Crystal record: Ta4B3P (R-3m)

This crystal was derived from Zr4C3P (R-3m; itself a constructed crystal) by replacing Zr by Ta, then replacing C by B.

How was it computed?
Our DFT code relaxed the cell in r2SCAN, with our DFT code's soft PAW datasets, plane waves to 500 eV, Gaussian smearing of 0.1 eV. A copy was also relaxed with PBEsol (our DFT code) and the machine-learned potential PET-MAD-S 1.6.

Computing times, on virtual CPUs of a shared AMD EPYC server
Method | k-points | One run
r2SCAN (our DFT code) | 13×13×13 | 2.2 min on 1 CPU
r2SCAN (VASP) | 13×13×13 | not given
PBEsol (our DFT code) | 13×13×13 | 62 s on 1 CPU
r2SCAN+SOC (our DFT code) | 13×13×13 | 2.3 min on 2 CPUs
HSE06 (our DFT code) | 11×11×11 | 35 s on 16 CPUs
PET-MAD-S 1.6 | n/a | under 1 s on 1 CPU
One run is the wall time to compute the 8-atom cell from scratch, at fixed geometry with those k-points, plus any analysis of its bands, orbitals and charges, which differs between methods.

The formation energy's elemental references include orthorhombic P. The density of states is a broadened average over interpolated bands, and can be 20% or more from the value at the Fermi level itself.

Where are the atoms?
The crystal is trigonal (R-3m). Its primitive cell in extended XYZ format, in Å:
8
Lattice="-3.3258 0 0 1.6629 -2.8802 0 1.6629 0.9601 10.9267" pbc="T T T"
B 0 0 0
B 0 0 8.338
B 0 -1.92 2.589
P 1.663 -0.96 5.463
Ta 0 0 3.748
Ta 0 -1.92 7.179
Ta -1.663 -0.96 1.257
Ta 1.663 -0.96 9.669

What is known of its stability?
At 0 K, PBEsol finds no imaginary vibration at the zone centre.

What does the calculation predict?
Formation energy (eV/atom): r2SCAN gives −0.701, PBEsol gives −0.669, PET-MAD-S 1.6 gives −0.744
Volume per atom (Å³): r2SCAN gives 13.08, PBEsol gives 12.86, PET-MAD-S 1.6 gives 13.11
Bulk modulus (GPa): PET-MAD-S 1.6 gives 219
Density of states at E_F (states/eV per atom): r2SCAN gives 0.21, PBEsol gives 0.24
Highest phonon at Γ (cm⁻¹): PBEsol gives 666, PET-MAD-S 1.6 gives 662

It has no band gap in r2SCAN, and the states at the Fermi level are mainly Ta d. It has none in HSE06 either.